Relaxed surfaces of Mg5PtIn (P4/mmm)

Miller indices refer to the conventional cell with roughly a = 4.6 Å, c = 7.2 Å. A slab's termination, or an adsorbate's site, needn't be the most stable one. Unless it was free, the lattice is the bulk crystal's, which may come from another functional.

A (001) slab with In3Mg3 beyond the crystal's formula (In4Mg8Pt), relaxed in r2SCAN:
13
Lattice="4.5459 0 0 0 4.5459 0 0 0 25.6532" pbc="T T F"
In 0 2.273 7.049
Mg 2.273 0 7.142
Mg 0 0 9.288
In 2.273 2.273 9.258
Mg 2.273 0 11.389
Mg 0 2.273 11.396
Pt 0 0 12.827
Mg 2.273 0 14.264
Mg 0 2.273 14.257
Mg 0 0 16.365
In 2.273 2.273 16.395
Mg 2.273 0 18.511
In 0 2.273 18.605

A (001) slab with In8Mg4 beyond the crystal's formula (In10Mg14Pt2), relaxed in r2SCAN:
26
Lattice="4.5459 0 0 0 9.0917 0 0 0 25.6532" pbc="T T F"
In 0 2.273 6.698
In 2.273 4.592 7.021
In 2.273 9.045 7.021
Mg 0 6.819 7.158
Mg 0 0.058 9.234
In 2.273 2.273 9.215
Mg 0 4.488 9.234
In 2.273 6.819 9.306
Mg 2.273 0.012 11.384
Mg 0 2.273 11.392
Mg 2.273 4.534 11.384
Mg 0 6.819 11.374
Pt 0 0 12.827
Pt 0 4.546 12.827
Mg 0 2.273 14.279
Mg 2.273 4.558 14.269
Mg 0 6.819 14.261
Mg 2.273 9.079 14.269
In 2.273 2.273 16.347
Mg 0 4.604 16.419
In 2.273 6.819 16.438
Mg 0 9.033 16.419
Mg 0 2.273 18.496
In 2.273 0.047 18.633
In 2.273 4.499 18.633
In 0 6.819 18.955

A (001) slab with In5Mg beyond the crystal's formula (In6Mg6Pt), relaxed in r2SCAN:
13
Lattice="4.5459 0 0 0 4.5459 0 0 0 25.6532" pbc="T T F"
In 2.273 0 6.889
In 0 2.273 6.889
Mg 0 0 9.205
In 2.273 2.273 9.272
Mg 2.273 0 11.386
Mg 0 2.273 11.386
Pt 0 0 12.827
Mg 2.273 0 14.268
Mg 0 2.273 14.268
Mg 0 0 16.448
In 2.273 2.273 16.382
In 2.273 0 18.765
In 0 2.273 18.765

A (001) slab with Mg4Pt beyond the crystal's formula (InMg9Pt2), relaxed in r2SCAN:
12
Lattice="4.5459 0 0 0 4.5459 0 0 0 24.3275" pbc="T T F"
Mg 2.273 0 7.188
Mg 0 2.273 7.188
Pt 0 0 8.513
Mg 2.273 0 10.058
Mg 0 2.273 10.058
Mg 0 0 12.164
In 2.273 2.273 12.164
Mg 2.273 0 14.269
Mg 0 2.273 14.269
Pt 0 0 15.814
Mg 2.273 0 17.14
Mg 0 2.273 17.14

A (001) slab with InMg9 beyond the crystal's formula (In2Mg14Pt), relaxed in r2SCAN:
17
Lattice="4.5459 0 0 0 4.5459 0 0 0 31.4277" pbc="T T F"
Mg 2.272 1.736 7.833
Mg 4.545 4.01 7.9
Mg 4.545 1.737 10.053
Mg 2.272 4.01 10.053
In 2.272 1.738 12.12
Mg 4.545 4.011 12.233
Mg 0.001 1.738 14.286
Mg 2.273 4.012 14.286
Pt 0 4.011 15.714
Mg 4.545 1.738 17.142
Mg 2.273 4.01 17.142
Mg 0 4.012 19.195
In 2.274 1.739 19.308
Mg 0.001 1.739 21.375
Mg 2.274 4.012 21.375
Mg 0.002 4.012 23.528
Mg 2.275 1.739 23.594

A (001) slab with In4Mg8 beyond the crystal's formula (In6Mg18Pt2), relaxed in r2SCAN:
26
Lattice="4.5459 0 0 0 9.0917 0 0 0 25.6532" pbc="T T F"
In 2.273 0 7.004
Mg 0 2.212 7.174
Mg 2.273 4.546 7.179
Mg 0 6.88 7.174
In 2.273 2.297 9.233
In 2.273 6.795 9.233
Mg 0 0 9.312
Mg 0 4.546 9.309
Mg 2.273 0 11.386
Mg 0 2.281 11.384
Mg 2.273 4.546 11.395
Mg 0 6.811 11.384
Pt 0 0 12.827
Pt 0 4.546 12.827
Mg 2.273 0 14.267
Mg 0 2.281 14.269
Mg 2.273 4.546 14.259
Mg 0 6.811 14.269
Mg 0 0 16.341
Mg 0 4.546 16.345
In 2.273 2.297 16.42
In 2.273 6.795 16.42
Mg 0 2.212 18.479
Mg 2.273 4.546 18.474
Mg 0 6.88 18.479
In 2.273 0 18.649

A (001) slab with In4Mg4Pt beyond the crystal's formula (In5Mg9Pt2), relaxed in r2SCAN:
16
Lattice="4.5459 0 0 0 4.5459 0 0 0 28.5405" pbc="T T F"
In 0 0 7.051
In 2.273 2.273 7.117
Mg 2.273 0 9.271
Mg 0 2.273 9.271
Pt 0 0 10.699
Mg 2.273 0 12.166
Mg 0 2.273 12.166
Mg 0 0 14.27
In 2.273 2.273 14.27
Mg 2.273 0 16.375
Mg 0 2.273 16.375
Pt 0 0 17.842
Mg 2.273 0 19.27
Mg 0 2.273 19.27
In 2.273 2.273 21.424
In 0 0 21.489

A (001) slab with In4 beyond the crystal's formula (In8Mg20Pt4), relaxed in r2SCAN:
32
Lattice="4.5459 0 0 0 9.0917 0 0 0 28.5405" pbc="T T F"
In 0 0 7.059
In 2.273 2.3 7.156
Mg 0 4.546 7.161
In 2.273 6.792 7.156
Mg 2.273 0 9.262
Mg 0 2.253 9.272
Mg 2.273 4.546 9.284
Mg 0 6.839 9.272
Pt 0 0 10.712
Pt 0 4.546 10.67
Mg 2.273 0 12.167
Mg 0 2.282 12.169
Mg 2.273 4.546 12.173
Mg 0 6.809 12.169
Mg 0 0 14.27
In 2.273 2.273 14.27
Mg 0 4.546 14.27
In 2.273 6.819 14.27
Mg 2.273 0 16.373
Mg 0 2.282 16.371
Mg 2.273 4.546 16.367
Mg 0 6.809 16.371
Pt 0 0 17.829
Pt 0 4.546 17.871
Mg 2.273 0 19.278
Mg 0 2.253 19.268
Mg 2.273 4.546 19.257
Mg 0 6.839 19.268
In 2.273 2.3 21.384
Mg 0 4.546 21.379
In 2.273 6.792 21.384
In 0 0 21.481
